Relaxed structures from a DFT study of As on O's site in HfZrO4 (P-1)

They can include metastable forms and reference structures, such as a clean host or a free molecule. Learned potentials proposed many of the starting structures, and made any amorphous part.

A periodic cell (AsHf12O47Zr12, charge +5), relaxed in r2SCAN:
72
Lattice="-6.0065 5.1987 -5.2178 -6.0416 -5.2094 -5.2139 -3.3502 0.0228 10.493" pbc="T T T"
O -8.554 -0.851 -6.959
Zr -10.362 0.002 -6.76
Hf -7.405 -2.402 -6.292
O -9.01 1.757 -6.098
O -11.036 -1.345 -5.294
O -6.361 -3.955 -5.173
O -11.328 1.254 -5.095
O -6.253 1.29 -5.124
O -8.185 -1.72 -4.37
O -8.05 3.381 -4.407
Hf -9.89 -2.788 -4.082
Hf -9.805 2.399 -4.003
Zr -7.023 -0.147 -3.811
Zr -12.129 -0.252 -3.677
O -8.711 0.829 -3.311
O -10.483 -1.311 -2.669
O -5.373 3.882 -2.708
O -5.879 -3.857 -2.507
O -5.905 1.476 -2.523
O -11.03 1.403 -2.443
O -6.231 -1.092 -2.249
As -3.79 -2.215 -1.872
O -12.816 -0.854 -1.781
O -2.558 -0.948 -1.765
O -7.711 4.356 -1.783
Zr -4.424 0.478 -1.496
Zr -9.626 0.298 -1.427
Hf -6.617 2.837 -1.059
Hf -6.563 -2.623 -0.954
O -8.365 -3.339 -0.867
O -3.129 1.797 -0.808
O -8.237 1.628 -0.746
O -4.636 -1.47 -0.356
O -10.061 -1.217 -0.053
O -5.46 1.249 0.133
O -10.612 1.329 0.165
O -7.233 -1.649 0.719
O -7.319 3.49 0.82
O -12.339 -1.742 0.902
Hf -9.03 -2.754 1.128
Hf -9.008 2.409 1.127
Zr -0.98 -0.198 1.515
Zr -11.19 -0.189 1.601
Zr -6.159 -0.123 1.591
O -7.801 -4.25 1.768
O -2.705 0.862 1.769
O -12.938 0.867 1.857
O -7.824 0.925 1.879
O -4.513 -1.319 2.445
O -9.618 3.905 2.544
O -9.602 -1.339 2.584
O -10.165 -3.827 2.733
O -5.005 1.4 2.742
O -10.086 1.399 2.785
O -6.799 -0.843 3.466
Zr -8.537 -4.952 3.671
Zr -3.443 0.243 3.69
Zr -8.506 0.223 3.773
Hf -5.646 -2.329 4.175
Hf -5.621 2.84 4.177
Hf -10.426 2.837 4.254
O -7.339 -3.462 4.433
O -7.327 1.777 4.478
O -4.085 -1.249 5.119
O -9.176 -1.273 5.235
O -9.054 3.987 5.176
O -4.526 1.319 5.354
O -6.426 -1.691 6.083
Hf -8.113 -2.906 6.192
Hf -8.008 2.448 6.371
Zr -5.163 -0.141 6.704
O -6.962 0.848 7.108

A periodic cell (AsHf12O47Zr12, charge +4, atomic moments summing to 0.7 μB), relaxed in r2SCAN:
72
Lattice="-6.0065 5.1987 -5.2178 -6.0416 -5.2094 -5.2139 -3.3502 0.0228 10.493" pbc="T T T"
O -8.471 -0.823 -6.826
Zr -10.384 0.214 -6.83
O -8.949 1.576 -5.916
O -10.873 -1.247 -5.278
O -6.256 -3.996 -5.137
O -11.353 1.253 -5.086
O -6.218 1.316 -5.141
Zr -7.809 0.049 -4.994
O -8.092 3.456 -4.426
O -8.067 -1.815 -4.33
Hf -9.838 2.442 -4.078
Hf -9.824 -2.804 -4.031
Zr -12.017 -0.244 -3.626
O -8.692 0.853 -3.388
As -6.34 -0.318 -2.816
O -5.312 3.852 -2.709
O -10.397 -1.344 -2.637
O -5.744 -3.547 -2.506
O -10.938 1.367 -2.452
O -5.804 1.352 -2.364
O -2.51 -0.942 -1.797
O -12.718 -0.9 -1.723
O -7.547 4.411 -1.73
O -7.458 -0.789 -1.549
Zr -14.444 0.147 -1.495
Zr -9.405 0.241 -1.431
Zr -4.03 0.293 -1.344
Hf -6.468 2.858 -0.973
Hf -6.524 -2.546 -0.819
O -8.184 1.777 -0.792
O -2.983 1.801 -0.751
O -8.252 -3.448 -0.747
O -4.874 -1.307 -0.142
O -9.981 -1.269 -0.041
O -10.495 1.269 0.162
O -5.304 1.294 0.183
O -12.296 -1.764 0.939
O -7.171 3.439 0.882
O -7.183 -1.818 0.979
Hf -8.908 2.382 1.127
Hf -8.965 -2.847 1.181
Zr -6.006 -0.194 1.545
Zr -0.948 -0.249 1.506
Zr -11.105 -0.21 1.577
O -7.751 -4.372 1.826
O -12.89 0.84 1.842
O -7.752 0.841 1.81
O -2.636 0.841 1.81
O -4.405 -1.34 2.525
O -9.547 3.843 2.53
O -9.602 -1.399 2.554
O -10.066 -3.918 2.758
O -10.043 1.341 2.793
O -4.917 1.363 2.784
O -6.675 -0.846 3.485
Zr -8.368 0.214 3.741
Zr -3.361 0.199 3.75
Hf -10.59 2.882 4.145
Hf -10.592 -2.52 4.161
Hf -5.548 -2.379 4.164
Hf -5.506 2.803 4.209
O -7.27 -3.491 4.438
O -7.239 1.748 4.498
O -9.158 -1.285 5.086
O -4.012 -1.294 5.155
O -9.089 3.913 5.157
O -4.483 1.264 5.392
O -6.376 -1.718 6.065
Hf -8.001 -2.867 6.21
Hf -7.966 2.411 6.349
Zr -5.143 -0.224 6.753
O -6.911 0.842 7.146

A periodic cell (AsHf12O47Zr12, charge -1), relaxed in r2SCAN:
72
Lattice="-6.0065 5.1987 -5.2178 -6.0416 -5.2094 -5.2139 -3.3502 0.0228 10.493" pbc="T T T"
O -8.535 -0.897 -7.028
Zr -10.259 0.225 -6.68
Hf -7.333 -2.373 -6.318
Hf -7.405 2.812 -6.282
O -8.968 1.594 -5.907
O -10.918 -1.26 -5.306
O -6.286 -3.941 -5.099
O -6.239 1.245 -5.145
O -11.377 1.225 -5.009
O -8.106 -1.761 -4.421
O -7.967 3.321 -4.263
Hf -9.854 -2.83 -4.127
Hf -9.766 2.23 -3.913
Zr -6.899 -0.265 -3.737
Zr -12.064 -0.245 -3.662
O -8.636 0.715 -3.347
O -5.386 -1.362 -2.841
O -10.477 -1.403 -2.685
O -5.298 3.868 -2.72
O -5.876 1.427 -2.579
O -5.831 -3.859 -2.456
O -10.952 1.276 -2.384
O -2.423 -0.809 -1.851
O -7.658 -0.925 -1.778
O -12.773 -0.858 -1.739
Zr -4.2 0.5 -1.721
O -7.613 4.386 -1.736
Zr -14.514 0.224 -1.477
Zr -9.346 0.17 -1.424
Hf -6.532 -2.411 -1.088
Hf -6.471 2.837 -1.061
O -8.212 1.771 -0.811
O -3.034 1.83 -0.827
O -8.228 -3.495 -0.735
O -10.047 -1.288 -0.058
As -4.568 -1.178 -0.101
O -5.441 1.456 0.123
O -10.504 1.283 0.183
O -12.387 -1.695 0.823
O -7.232 3.485 0.833
O -7.268 -1.739 0.864
Hf -8.944 -2.811 1.128
Hf -8.947 2.415 1.135
Zr -0.91 -0.224 1.547
Zr -11.184 -0.205 1.575
Zr -6.076 -0.175 1.627
O -7.779 -4.324 1.844
O -7.839 0.867 1.796
O -2.619 0.89 1.828
O -12.886 0.917 1.885
O -9.589 -1.324 2.533
O -9.51 3.865 2.535
O -4.432 -1.437 2.684
O -10.082 -3.819 2.762
O -4.941 1.339 2.755
O -10.107 1.399 2.78
O -6.77 -0.858 3.522
Zr -3.368 0.209 3.743
Zr -8.51 0.252 3.74
Hf -5.586 -2.398 4.212
Hf -5.569 2.823 4.164
O -7.326 1.819 4.366
O -7.316 -3.459 4.459
O -9.136 -1.272 5.109
O -9.145 3.949 5.139
O -4.006 -1.264 5.191
O -4.5 1.292 5.353
O -6.326 -1.751 6.089
Hf -8.089 2.472 6.269
Hf -8.064 -2.81 6.359
Zr -5.111 -0.222 6.755
O -6.854 0.929 6.867

A periodic cell (AsHf12O47Zr12, charge +1), relaxed in r2SCAN:
72
Lattice="-6.0065 5.1987 -5.2178 -6.0416 -5.2094 -5.2139 -3.3502 0.0228 10.493" pbc="T T T"
O -8.48 -0.824 -7.006
Zr -10.236 0.185 -6.701
Hf -7.415 2.792 -6.375
Hf -7.356 -2.389 -6.318
O -9.1 1.726 -5.938
O -10.957 -1.299 -5.319
O -6.333 1.274 -5.158
O -6.29 -3.92 -5.093
O -11.405 1.277 -5.041
O -8.159 -1.75 -4.442
O -8.377 3.635 -4.421
Hf -9.908 2.168 -3.951
Zr -12.082 -0.301 -3.661
Zr -6.94 -0.283 -3.724
O -8.636 0.813 -3.368
O -10.488 -1.459 -2.714
O -5.332 -1.343 -2.687
O -5.304 3.88 -2.736
O -5.872 1.427 -2.645
O -5.81 -3.853 -2.454
O -10.987 1.199 -2.406
O -2.488 -0.882 -1.94
Zr -4.217 0.397 -1.854
O -12.797 -0.902 -1.759
O -7.641 -0.935 -1.786
O -7.65 4.296 -1.802
Zr -14.521 0.209 -1.467
Zr -9.361 0.151 -1.441
Hf -6.507 -2.426 -1.062
Hf -6.48 2.782 -1.082
O -3.106 1.904 -0.967
O -8.218 1.717 -0.798
O -8.139 -3.504 -0.714
O -10.017 -1.304 -0.061
O -5.502 1.249 0.006
O -10.507 1.259 0.166
As -3.944 -0.565 0.365
O -7.11 -1.758 0.825
O -12.395 -1.687 0.805
O -7.228 3.433 0.811
Hf -3.815 2.287 1.024
Hf -8.909 -2.815 1.146
Hf -8.938 2.382 1.12
Zr -11.177 -0.222 1.559
Zr -0.851 -0.141 1.591
Zr -6.09 -0.22 1.747
O -7.773 -4.334 1.856
O -12.894 0.889 1.869
O -7.812 0.862 1.852
O -2.447 1.072 1.977
O -9.558 -1.346 2.543
O -9.516 3.846 2.543
O -4.485 -1.549 2.727
O -10.12 1.386 2.749
O -10.073 -3.84 2.765
O -4.926 1.297 2.777
O -6.796 -0.872 3.574
Zr -3.332 0.218 3.762
Zr -8.547 0.25 3.775
Hf -5.591 -2.447 4.245
Hf -5.562 2.808 4.158
O -7.348 1.813 4.375
O -7.331 -3.481 4.48
O -9.144 -1.261 5.19
O -3.992 -1.271 5.191
O -9.28 3.931 5.178
O -4.421 1.308 5.353
O -6.317 -1.76 6.092
Hf -8.095 2.477 6.244
Hf -8.038 -2.801 6.37
Zr -5.072 -0.223 6.727
O -6.813 0.951 6.829

A periodic cell (AsHf12O47Zr12, charge +3), relaxed in r2SCAN:
72
Lattice="-6.0065 5.1987 -5.2178 -6.0416 -5.2094 -5.2139 -3.3502 0.0228 10.493" pbc="T T T"
O -8.494 -0.858 -6.911
Zr -10.203 0.229 -6.713
Hf -7.316 -2.406 -6.278
Hf -7.348 2.824 -6.316
O -9.088 1.787 -5.957
O -10.914 -1.284 -5.286
O -6.255 -3.925 -5.107
O -6.237 1.344 -5.114
O -11.309 1.288 -4.951
O -8.107 3.519 -4.403
O -8.015 -1.828 -4.177
Hf -9.675 2.339 -3.973
Zr -6.822 -0.073 -3.712
Zr -6.812 4.919 -3.727
Zr -12.057 -0.24 -3.597
O -8.615 0.831 -3.378
O -5.352 -1.331 -2.806
O -10.422 -1.381 -2.66
O -5.284 3.863 -2.711
O -5.808 -3.927 -2.574
O -5.814 1.407 -2.501
O -10.909 1.36 -2.398
Hf -7.355 -2.66 -2.294
O -2.557 -0.883 -1.785
O -7.612 4.345 -1.77
O -12.74 -0.845 -1.712
O -7.615 -0.756 -1.728
Zr -4.208 0.273 -1.6
Zr -14.488 0.237 -1.461
Zr -9.364 0.228 -1.411
Hf -6.488 2.843 -1.055
O -8.35 -3.415 -0.767
O -8.194 1.795 -0.77
O -3.026 1.763 -0.76
As -5.919 -2.199 -0.241
O -9.993 -1.272 -0.02
O -5.312 1.126 0.114
O -10.489 1.295 0.203
O -12.312 -1.701 0.884
O -7.147 3.415 0.882
O -7.123 -1.808 1.047
Hf -3.881 2.4 1.045
Hf -8.993 -2.823 1.175
Hf -8.926 2.413 1.153
Zr -11.115 -0.188 1.607
Zr -6.05 -0.11 1.714
O -7.79 -4.356 1.811
O -7.787 0.859 1.847
O -12.84 0.909 1.898
O -2.482 1.053 1.949
O -4.406 -1.317 2.509
O -9.545 -1.349 2.575
O -9.565 3.88 2.563
O -4.901 1.369 2.744
O -10.083 -3.821 2.788
O -10.057 1.388 2.804
O -6.692 -0.789 3.583
Zr -3.387 0.162 3.784
Zr -8.478 0.258 3.796
Hf -5.563 -2.391 4.198
Hf -5.532 2.842 4.212
O -7.293 -3.418 4.446
O -7.262 1.792 4.463
O -3.981 -1.28 5.174
O -9.161 -1.218 5.162
O -9.106 3.948 5.157
O -4.508 1.272 5.398
O -6.284 -1.732 6.098
Hf -7.973 -2.787 6.34
Hf -7.981 2.472 6.34
Zr -5.12 -0.21 6.792
O -6.847 0.937 7.09

A periodic cell (AsHf12O47Zr12, atomic moments summing to 0.7 μB), relaxed in r2SCAN:
72
Lattice="-6.0065 5.1987 -5.2178 -6.0416 -5.2094 -5.2139 -3.3502 0.0228 10.493" pbc="T T T"
O -8.514 -0.859 -6.991
Zr -10.263 0.216 -6.68
Hf -7.318 -2.366 -6.305
Hf -7.392 2.816 -6.291
O -9.035 1.686 -5.927
O -10.931 -1.277 -5.299
O -6.282 -3.936 -5.099
O -6.26 1.246 -5.145
O -11.367 1.236 -5.006
O -8.088 -1.778 -4.392
O -7.947 3.304 -4.253
Hf -9.849 -2.824 -4.12
Hf -9.74 2.21 -3.889
Zr -6.881 -0.274 -3.715
Zr -12.065 -0.247 -3.658
O -8.631 0.688 -3.354
O -5.354 -1.375 -2.799
O -10.472 -1.404 -2.676
O -5.297 3.875 -2.714
O -5.876 1.436 -2.582
O -5.843 -3.869 -2.453
O -10.937 1.272 -2.378
O -2.466 -0.823 -1.856
O -7.633 -0.919 -1.756
O -12.774 -0.855 -1.743
Zr -4.185 0.558 -1.746
O -7.624 4.375 -1.736
Zr -14.515 0.232 -1.481
Zr -9.347 0.155 -1.415
Hf -6.544 -2.433 -1.089
Hf -6.486 2.837 -1.059
O -8.214 1.762 -0.808
O -3.035 1.865 -0.835
O -8.237 -3.488 -0.746
As -4.48 -1.186 -0.142
O -10.041 -1.296 -0.047
O -5.416 1.374 0.11
O -10.507 1.277 0.185
O -12.388 -1.691 0.829
O -7.224 3.462 0.84
O -7.234 -1.751 0.86
Hf -8.954 -2.815 1.135
Hf -8.959 2.417 1.129
Zr -0.911 -0.225 1.545
Zr -11.186 -0.203 1.583
Zr -6.118 -0.179 1.632
O -7.779 -4.326 1.834
O -7.831 0.866 1.806
O -2.636 0.872 1.815
O -12.889 0.911 1.891
O -9.578 -1.323 2.543
O -9.532 3.871 2.529
O -4.467 -1.425 2.622
O -4.957 1.339 2.748
O -10.088 -3.816 2.762
O -10.101 1.403 2.78
O -6.77 -0.841 3.515
Zr -3.378 0.21 3.731
Zr -8.523 0.257 3.759
Hf -5.593 -2.404 4.202
Hf -5.576 2.825 4.167
O -7.339 1.829 4.364
O -7.317 -3.453 4.454
O -9.123 -1.267 5.136
O -9.147 3.958 5.131
O -4.009 -1.272 5.164
O -4.496 1.287 5.349
O -6.323 -1.75 6.078
Hf -8.099 2.489 6.258
Hf -8.055 -2.815 6.364
Zr -5.118 -0.223 6.743
O -6.853 0.942 6.852

A periodic cell (AsHf12O47Zr12, charge +2, atomic moments summing to 0.7 μB), relaxed in r2SCAN:
72
Lattice="-6.0065 5.1987 -5.2178 -6.0416 -5.2094 -5.2139 -3.3502 0.0228 10.493" pbc="T T T"
O -8.488 -0.871 -6.898
Zr -10.228 0.209 -6.672
Hf -7.308 -2.411 -6.278
Hf -7.366 2.829 -6.312
O -9.077 1.788 -5.997
O -10.907 -1.389 -5.319
O -6.247 -3.936 -5.103
O -6.239 1.346 -5.11
O -11.18 1.043 -4.936
O -8.139 3.519 -4.412
Hf -9.905 -2.805 -4.154
O -7.996 -1.849 -4.172
Hf -9.755 2.315 -4.025
Zr -6.848 -0.078 -3.72
Zr -6.829 4.901 -3.725
Zr -12.052 -0.257 -3.633
O -8.619 0.854 -3.392
O -5.365 -1.351 -2.833
O -10.434 -1.369 -2.671
O -5.299 3.841 -2.715
O -5.797 -3.952 -2.569
O -5.825 1.381 -2.487
O -10.927 1.381 -2.397
Hf -7.31 -2.671 -2.265
O -2.564 -0.872 -1.786
O -7.674 -0.765 -1.779
O -7.615 4.332 -1.767
O -12.737 -0.839 -1.685
Zr -4.23 0.277 -1.558
Zr -14.481 0.233 -1.462
Zr -9.39 0.243 -1.433
Hf -6.49 2.82 -1.051
Hf -11.572 -2.359 -0.992
O -8.315 -3.422 -0.752
O -8.201 1.773 -0.757
O -3.001 1.729 -0.74
As -5.84 -1.905 -0.293
O -9.994 -1.264 -0.027
O -5.314 1.204 0.143
O -10.506 1.298 0.202
O -12.31 -1.715 0.902
O -7.179 3.425 0.869
O -7.102 -1.762 1.048
Hf -8.948 2.416 1.149
Hf -8.949 -2.812 1.169
Zr -11.121 -0.189 1.615
Zr -6.048 -0.074 1.7
O -7.785 -4.353 1.819
O -12.838 0.897 1.895
O -7.792 0.889 1.86
O -2.463 1.051 1.97
O -4.413 -1.304 2.505
O -9.533 -1.341 2.568
O -9.576 3.886 2.563
O -10.075 -3.812 2.786
O -10.064 1.39 2.803
O -4.881 1.385 2.763
O -6.699 -0.772 3.587
Zr -3.378 0.163 3.788
Zr -8.484 0.262 3.798
Hf -5.572 -2.37 4.185
O -7.3 -3.405 4.44
O -7.258 1.793 4.47
O -3.991 -1.275 5.17
O -9.166 -1.217 5.151
O -9.11 3.945 5.158
O -4.49 1.282 5.406
O -6.288 -1.728 6.099
Hf -7.966 -2.806 6.346
Hf -7.985 2.461 6.345
Zr -5.132 -0.195 6.798
O -6.865 0.928 7.096

A periodic cell (AsHf12O47Zr12, charge +5), relaxed in r2SCAN:
72
Lattice="-6.0065 5.1987 -5.2178 -6.0416 -5.2094 -5.2139 -3.3502 0.0228 10.493" pbc="T T T"
O -8.487 -0.875 -6.945
Zr -10.203 0.175 -6.703
Hf -7.349 -2.431 -6.264
O -9.11 1.786 -5.981
O -10.978 -1.304 -5.294
O -6.294 -3.96 -5.079
O -11.402 1.28 -5.09
O -6.323 1.261 -5.14
O -8.131 3.502 -4.397
O -8.114 -1.819 -4.334
Hf -9.922 -2.659 -4.147
Hf -9.829 2.062 -4.057
Zr -6.902 -0.276 -3.663
Zr -12.168 -0.245 -3.657
Zr -6.628 4.988 -3.621
O -8.655 0.736 -3.389
O -10.527 -1.314 -2.679
O -5.245 3.821 -2.693
O -5.884 1.393 -2.576
O -5.853 -3.885 -2.477
O -5.311 -1.375 -2.535
O -10.957 1.417 -2.434
O -12.827 -0.874 -1.762
O -7.674 -0.909 -1.767
O -2.51 -0.844 -1.796
Zr -4.251 0.372 -1.752
O -7.644 4.332 -1.84
Zr -14.556 0.213 -1.473
Zr -9.403 0.17 -1.423
Hf -6.625 -2.479 -1.108
Hf -6.536 2.802 -1.075
O -8.264 -3.489 -0.836
O -8.219 1.72 -0.787
O -3.087 1.78 -0.817
O -10.02 -1.303 -0.04
O -5.399 1.169 0.091
O -10.557 1.253 0.164
As -3.366 -0.448 0.615
O -7.027 -1.73 0.748
O -12.373 -1.728 0.827
O -7.268 3.457 0.801
Hf -9.018 2.41 1.084
Hf -8.977 -2.79 1.156
Zr -11.179 -0.238 1.584
Zr -6.266 -0.056 1.621
O -2.636 0.776 1.636
O -7.793 -4.27 1.844
O -12.928 0.842 1.88
O -7.913 0.9 1.861
O -4.324 -1.21 2.003
O -9.584 3.863 2.495
O -9.535 -1.357 2.581
O -4.875 1.369 2.724
O -10.111 -3.832 2.766
O -10.126 1.359 2.765
O -6.677 -0.854 3.474
Zr -8.559 0.22 3.816
Zr -3.397 0.207 3.778
Hf -10.691 2.796 4.094
Hf -5.591 2.834 4.175
Hf -5.721 -2.482 4.264
O -7.309 1.742 4.407
O -7.384 -3.475 4.523
O -4.072 -1.298 5.025
O -9.168 3.913 5.16
O -9.13 -1.282 5.253
O -4.455 1.284 5.377
O -6.331 -1.77 6.141
Hf -8.056 2.426 6.26
Hf -8.051 -2.801 6.423
Zr -5.126 -0.2 6.746
O -6.863 0.918 6.959

A periodic cell (AsHf12O47Zr12, charge +4, atomic moments summing to 0.7 μB), relaxed in r2SCAN:
72
Lattice="-6.0065 5.1987 -5.2178 -6.0416 -5.2094 -5.2139 -3.3502 0.0228 10.493" pbc="T T T"
O -8.494 -0.854 -6.916
Zr -10.204 0.215 -6.724
Hf -7.315 -2.401 -6.287
Hf -7.357 2.825 -6.324
O -9.112 1.784 -5.934
O -10.928 -1.28 -5.29
O -6.259 -3.917 -5.09
O -6.243 1.349 -5.119
O -11.367 1.31 -4.951
O -8.107 3.52 -4.404
O -8.039 -1.81 -4.2
Hf -9.634 2.309 -3.959
Zr -6.798 -0.066 -3.716
Zr -6.806 4.911 -3.733
Zr -12.076 -0.257 -3.586
O -8.59 0.82 -3.351
O -5.373 -1.351 -2.806
O -10.423 -1.384 -2.659
O -5.286 3.867 -2.718
O -5.82 -3.91 -2.534
O -5.811 1.407 -2.506
Hf -7.381 -2.667 -2.388
O -10.893 1.353 -2.408
O -2.568 -0.893 -1.8
O -7.621 4.331 -1.785
O -12.745 -0.842 -1.707
O -7.603 -0.806 -1.707
Zr -4.191 0.287 -1.622
Zr -14.495 0.239 -1.462
Zr -9.365 0.214 -1.401
Hf -6.5 2.835 -1.062
O -8.253 -3.415 -0.767
O -8.192 1.777 -0.767
O -3.033 1.772 -0.774
As -5.966 -2.235 -0.196
O -9.979 -1.281 -0.015
O -5.309 1.087 0.113
O -10.498 1.289 0.191
O -12.308 -1.704 0.883
O -7.151 3.4 0.881
Hf -3.9 2.408 1.021
O -7.098 -1.815 1.074
Hf -8.947 2.42 1.144
Hf -9.001 -2.828 1.184
Zr -11.117 -0.187 1.605
O -7.797 -4.36 1.81
Zr -6.071 -0.04 1.768
O -12.855 0.899 1.893
O -7.819 0.863 1.852
O -2.497 1.056 1.933
O -4.419 -1.31 2.462
O -9.544 -1.349 2.577
O -9.575 3.883 2.554
O -10.09 -3.822 2.784
O -10.078 1.391 2.801
O -4.896 1.381 2.75
O -6.699 -0.776 3.592
Zr -3.369 0.162 3.775
Zr -8.501 0.264 3.805
Hf -5.567 -2.396 4.18
Hf -5.535 2.849 4.218
O -7.302 -3.41 4.434
O -7.261 1.793 4.456
O -3.98 -1.283 5.146
O -9.115 3.948 5.147
O -9.165 -1.216 5.164
O -4.467 1.275 5.379
O -6.274 -1.739 6.089
Hf -7.96 -2.784 6.335
Hf -7.98 2.478 6.329
Zr -5.117 -0.211 6.773
O -6.846 0.935 7.069

A periodic cell (AsHf12O47Zr12, charge +5), relaxed in r2SCAN:
72
Lattice="-6.0065 5.1987 -5.2178 -6.0416 -5.2094 -5.2139 -3.3502 0.0228 10.493" pbc="T T T"
O -8.502 -0.808 -7.079
Zr -10.306 0.126 -6.596
Hf -7.413 2.799 -6.271
Hf -7.459 -2.394 -6.223
O -9.095 1.723 -6.073
O -10.979 -1.277 -5.246
O -6.335 -3.862 -5.145
O -11.4 1.261 -5.084
O -6.229 1.357 -5.09
O -8.17 -1.684 -4.39
O -8.087 3.463 -4.399
Hf -4.882 -2.584 -4.162
Hf -9.864 -2.817 -4.07
Hf -9.833 2.44 -4.129
Zr -6.967 -0.119 -3.677
Zr -12.029 -0.124 -3.642
O -8.704 0.892 -3.395
O -5.395 -1.282 -2.701
O -5.245 3.896 -2.69
O -5.566 -3.841 -2.566
O -10.569 -1.332 -2.611
O -10.982 1.41 -2.487
O -5.868 1.42 -2.463
O -2.51 -0.816 -1.784
O -7.648 -0.852 -1.747
O -7.58 4.326 -1.747
Zr -9.356 0.182 -1.518
Zr -4.265 0.243 -1.491
O -12.722 -0.607 -1.39
Hf -6.443 -2.371 -1.066
Hf -6.492 2.783 -1.016
O -8.122 -3.502 -0.781
O -3.126 1.803 -0.79
O -8.331 1.781 -0.695
O -4.889 -1.263 -0.106
O -9.88 -1.334 0.008
As -12.668 0.34 0.116
O -10.917 1.02 0.076
O -5.408 1.286 0.156
O -7.135 -1.812 0.874
O -12.249 -1.615 0.898
O -7.157 3.425 1.018
Hf -8.842 -2.884 1.08
Hf -8.841 2.47 1.185
Zr -6.039 -0.194 1.537
Zr -0.896 -0.209 1.544
Zr -10.705 -0.37 1.785
O -7.85 0.789 1.832
O -2.584 0.913 1.831
O -7.852 -4.457 1.857
O -4.428 -1.317 2.516
O -9.627 3.861 2.558
O -10.25 -3.807 2.701
O -9.368 -1.475 2.688
O -10.057 1.357 2.776
O -4.908 1.365 2.752
Zr -8.871 -4.961 3.619
O -6.672 -0.756 3.574
Zr -3.319 0.202 3.718
Zr -8.374 0.327 3.85
Hf -5.537 -2.293 4.097
Hf -5.439 2.747 4.226
O -7.36 -3.418 4.359
O -7.261 1.918 4.441
O -4.044 -1.345 5.175
O -9.188 -1.176 5.213
O -9.111 4.026 5.184
O -4.451 1.252 5.33
O -6.36 -1.908 6.139
Hf -8.048 2.471 6.392
Zr -5.26 -0.231 6.74
O -6.951 0.873 6.99

A periodic cell (AsHf12O47Zr12, charge +4, atomic moments summing to 0.7 μB), relaxed in r2SCAN:
72
Lattice="-6.0065 5.1987 -5.2178 -6.0416 -5.2094 -5.2139 -3.3502 0.0228 10.493" pbc="T T T"
O -8.503 -0.731 -7.116
Zr -10.294 0.146 -6.58
Hf -7.466 -2.347 -6.271
Hf -7.411 2.813 -6.258
O -9.108 1.743 -6.043
O -10.937 -1.25 -5.225
O -6.384 -3.849 -5.141
O -6.257 1.316 -5.06
O -11.413 1.271 -5.046
O -8.179 -1.661 -4.416
O -8.107 3.468 -4.367
Hf -4.873 -2.6 -4.171
Hf -9.857 -2.803 -4.059
Hf -9.838 2.436 -4.089
Hf -4.745 2.372 -4.065
Zr -12.038 -0.133 -3.612
Zr -6.989 -0.143 -3.646
O -8.706 0.904 -3.363
O -5.401 -1.29 -2.682
O -5.245 3.89 -2.688
O -5.561 -3.841 -2.562
O -10.57 -1.341 -2.602
O -10.99 1.382 -2.414
O -5.852 1.407 -2.441
O -7.669 -0.867 -1.733
O -2.499 -0.803 -1.747
O -7.562 4.364 -1.739
Zr -4.259 0.239 -1.467
Zr -9.353 0.251 -1.444
O -12.732 -0.655 -1.335
Hf -6.456 -2.358 -1.037
Hf -6.455 2.817 -0.998
O -3.132 1.839 -0.812
O -8.138 -3.488 -0.749
O -8.175 1.8 -0.731
O -4.898 -1.261 -0.076
O -9.947 -1.297 0.002
O -10.446 1.275 0.195
O -5.378 1.292 0.188
As -12.905 0.027 0.337
O -7.169 -1.773 0.875
O -12.314 -1.709 0.943
O -7.163 3.479 0.985
Hf -8.878 -2.847 1.114
Hf -8.877 2.454 1.16
Zr -6.032 -0.205 1.576
Zr -0.908 -0.206 1.553
Zr -10.694 -0.217 1.704
O -2.587 0.927 1.841
O -7.825 -4.376 1.918
O -7.819 0.818 1.856
O -4.431 -1.339 2.556
O -9.604 3.884 2.564
O -10.233 -3.788 2.721
O -9.414 -1.424 2.666
O -10.02 1.39 2.836
O -4.91 1.354 2.78
O -6.688 -0.815 3.593
Zr -8.829 -4.928 3.672
Zr -3.319 0.208 3.747
Zr -8.373 0.302 3.855
Hf -5.541 -2.363 4.202
Hf -5.46 2.739 4.223
O -7.336 -3.467 4.493
O -7.27 1.874 4.474
O -4.031 -1.271 5.186
O -9.186 -1.195 5.219
O -9.175 3.97 5.19
O -4.462 1.286 5.36
O -6.339 -1.9 6.204
Zr -5.227 -0.219 6.771
O -6.951 0.842 7.019
